Relaxed surfaces of AgNa3SeTe3Ba4F4 (Cm)

Miller indices refer to the conventional cell with roughly a = 9.1 Å, b = 9.1 Å, c = 9.8 Å, beta = 90.1°. A slab's termination, or an adsorbate's site, needn't be the most stable one. Unless it was free, the lattice is the bulk crystal's, which may come from another functional.

A (101) slab (4 Ag, 16 Ba, 16 F, 12 Na, 4 Se and 12 Te atoms), relaxed in r2SCAN+rVV10 with the first 32 atoms held:
64
Lattice="9.1121 0 0 0 13.3808 0 0 0 27.5891" pbc="T T F"
F 0 3.665 11.288
F 4.556 3.667 11.306
Na 0 10.227 11.283
Ag 4.556 10.304 11.257
Te 4.556 7.426 11.62
Se 0 7.357 11.727
Ba 0 1.114 12.044
Ba 4.556 1.117 12.053
Ba 2.257 4.676 12.22
Ba 6.855 4.676 12.22
Te 2.331 11.7 12.573
Te 6.781 11.7 12.573
Na 2.192 8.714 12.933
Na 6.92 8.714 12.933
F 2.285 2.125 12.975
F 6.827 2.125 12.975
F 4.556 0.58 14.646
Na 4.556 7.141 14.64
Ag 0 7.219 14.614
F 0 0.582 14.663
Te 0 4.341 14.977
Se 4.556 4.272 15.084
Ba 0 11.413 15.41
Ba 4.556 11.41 15.402
Ba 2.299 1.591 15.577
Ba 6.814 1.591 15.577
Te 2.225 8.615 15.93
Te 6.887 8.615 15.93
Na 2.364 5.628 16.29
Na 6.748 5.628 16.29
F 2.271 12.421 16.332
F 6.841 12.421 16.332
Na 4.556 13.12 7.593
F 4.556 6.602 7.997
F 0 6.616 8.085
Te 0 10.53 8.244
Se 4.556 10.326 8.549
Ag 0 13.322 8.497
Ba 0 4.16 8.785
Ba 4.556 4.209 8.824
Ba 2.303 7.816 8.866
Ba 6.81 7.816 8.866
Te 2.314 1.468 8.986
Te 6.798 1.468 8.986
Na 2.403 11.794 9.516
Na 6.709 11.794 9.516
F 2.267 5.194 9.555
F 6.846 5.194 9.555
Ag 4.556 4.197 18.046
Na 0 4.061 18.087
F 0 10.871 18.057
F 4.556 10.882 18.073
Te 4.556 1.214 18.51
Se 0 1.122 18.551
Ba 0 8.248 18.752
Ba 4.556 8.268 18.81
Ba 2.246 11.912 18.797
Ba 6.866 11.912 18.797
Te 2.34 5.532 19.301
Te 6.772 5.532 19.301
F 2.264 9.491 19.593
F 6.848 9.491 19.593
Na 2.215 2.58 19.823
Na 6.897 2.58 19.823

A (010) slab (3 Ag, 12 Ba, 12 F, 9 Na, 3 Se and 9 Te atoms), relaxed in r2SCAN+rVV10 with the first 24 atoms held:
48
Lattice="9.119 0 0 0.0648 9.8522 0 0 0 29.5093" pbc="T T F"
Te 4.579 1.925 12.424
Na 2.37 9.822 12.391
Te 0.019 1.925 12.529
F 2.299 4.999 12.469
F 6.859 4.999 12.484
Ba 4.577 6.367 12.456
Ba 9.136 6.367 12.497
Na 6.929 9.822 12.563
Ag 9.114 0.007 14.755
Ba 2.298 3.625 14.755
Ba 6.862 3.633 14.755
F 4.587 5.006 14.755
F 9.134 4.992 14.755
Te 2.274 7.985 14.755
Se 6.959 8.007 14.755
Na 4.69 9.819 14.755
Na 6.929 9.822 16.947
Te 0.019 1.925 16.98
F 2.299 4.999 17.04
F 6.859 4.999 17.025
Ba 9.136 6.367 17.012
Te 4.579 1.925 17.085
Ba 4.577 6.367 17.053
Na 2.37 9.822 17.119
Te 2.808 1.282 7.983
F 7.343 4.63 8.03
Ba 8.81 6.484 8.272
Na 3.966 8.247 8.345
Na 0.502 0.092 9.726
Te 6.7 8.476 9.902
Ag 4.562 0.667 9.969
Ba 6.788 3.547 10.214
F 9.04 4.874 10.243
Se 2.057 7.486 10.222
Ba 2.371 3.766 10.281
F 4.653 4.859 10.376
F 4.653 4.859 19.133
Ba 2.371 3.766 19.228
Ba 6.788 3.547 19.296
F 9.04 4.874 19.267
Se 2.057 7.486 19.288
Ag 4.562 0.667 19.54
Te 6.7 8.476 19.607
Na 0.502 0.092 19.783
Ba 8.81 6.484 21.238
Na 3.966 8.247 21.165
Te 2.808 1.282 21.526
F 7.343 4.63 21.479

A (10-1) slab (4 Ag, 16 Ba, 16 F, 12 Na, 4 Se and 12 Te atoms), relaxed in r2SCAN+rVV10 with the first 32 atoms held:
64
Lattice="9.1121 0 0 0 13.4688 0 0 0 27.6035" pbc="T T F"
F 2.285 11.442 11.235
F 6.827 11.442 11.235
Na 2.192 4.658 11.334
Na 6.92 4.658 11.334
Te 2.225 7.639 11.664
Te 6.887 7.639 11.664
Ba 2.299 0.527 11.969
Ba 6.814 0.527 11.969
Ba 0 10.437 12.172
Ba 4.556 10.445 12.169
Te 4.556 3.25 12.516
Se 0 3.351 12.593
F 0 13.007 12.904
F 4.556 12.989 12.905
Ag 0 6.219 12.953
Na 4.556 6.239 13.033
F 2.271 1.083 14.57
F 6.841 1.083 14.57
Na 2.364 7.767 14.669
Na 6.748 7.767 14.669
Te 2.331 10.748 14.999
Te 6.781 10.748 14.999
Ba 2.257 3.636 15.304
Ba 6.855 3.636 15.304
Ba 0 0.086 15.504
Ba 4.556 0.077 15.507
Te 0 6.359 15.851
Se 4.556 6.46 15.928
F 0 2.629 16.24
F 4.556 2.647 16.239
Ag 4.556 9.328 16.289
Na 0 9.348 16.368
Na 2.584 1.577 7.946
Na 6.528 1.577 7.946
F 2.276 8.507 7.987
F 6.836 8.507 7.987
Te 2.317 4.567 8.285
Te 6.795 4.567 8.285
Ba 0 7.329 8.826
Ba 4.556 7.29 8.787
Ba 2.31 10.939 8.771
Ba 6.802 10.939 8.771
Te 0 0.139 8.983
Se 4.556 13.412 9.168
Na 0 3.128 9.549
F 4.556 9.849 9.535
F 0 9.918 9.51
Ag 4.556 3.647 9.678
F 2.281 4.165 17.966
F 6.831 4.165 17.966
Na 2.309 10.831 18.064
Na 6.803 10.831 18.064
Te 2.27 0.44 18.558
Te 6.842 0.44 18.558
Ba 2.292 6.79 18.642
Ba 6.82 6.79 18.642
Ba 0 3.154 18.741
Ba 4.556 3.167 18.719
Se 0 9.569 19.098
Ag 0 12.261 19.063
Te 4.556 9.365 19.212
F 0 5.611 19.466
F 4.556 5.568 19.477
Na 4.556 12.361 19.974

A (11-2) slab (3 Ag, 12 Ba, 12 F, 9 Na, 3 Se and 9 Te atoms), relaxed in r2SCAN+rVV10 with the first 16 atoms held:
48
Lattice="6.4457 0 0 0.0555 16.2615 0 0 0 26.6022" pbc="T T F"
Te 1.601 15.308 11.805
Ba 1.572 6.847 12.162
F 3.203 4.734 12.264
F 6.416 4.73 12.269
Ba 1.585 2.611 12.382
Na 3.282 12.837 12.384
Na 6.415 12.864 12.401
Te 1.573 10.367 12.808
Te 4.845 1.552 13.713
Ba 4.826 9.388 14.097
F 3.206 7.286 14.215
F 6.42 7.284 14.222
Ba 4.813 5.182 14.33
Na 3.316 15.331 14.28
Ag 6.456 15.385 14.274
Se 4.886 13.015 14.797
Te 1.562 10.218 7.837
Na 3.153 7.675 8.285
Ba 1.583 1.664 8.42
F 0.147 15.922 8.402
F 3.116 15.905 8.437
Na 6.451 7.816 8.551
Ba 1.622 13.73 8.642
Te 1.553 5.156 8.711
Te 4.89 12.752 9.84
F 3.271 2.177 10.24
F 6.342 2.178 10.239
Na 3.437 10.171 10.214
Ba 4.802 4.402 10.274
Ag 0.265 10.528 10.269
Ba 4.869 16.23 10.396
Se 4.779 7.741 10.839
Te 1.581 4.232 15.711
Ba 1.589 12.059 16.086
Ba 1.583 7.646 16.245
F 0.047 9.86 16.244
F 3.146 9.862 16.23
Na 6.444 1.695 16.337
Na 3.221 1.776 16.389
Te 1.602 15.46 16.694
Ag 5.913 4.292 17.669
Te 4.8 6.858 17.811
Ba 4.863 14.478 17.755
F 3.354 12.347 18.049
Ba 4.819 10.324 18.081
F 6.317 12.329 18.076
Se 4.869 2.09 18.572
Na 3.044 4.255 18.607
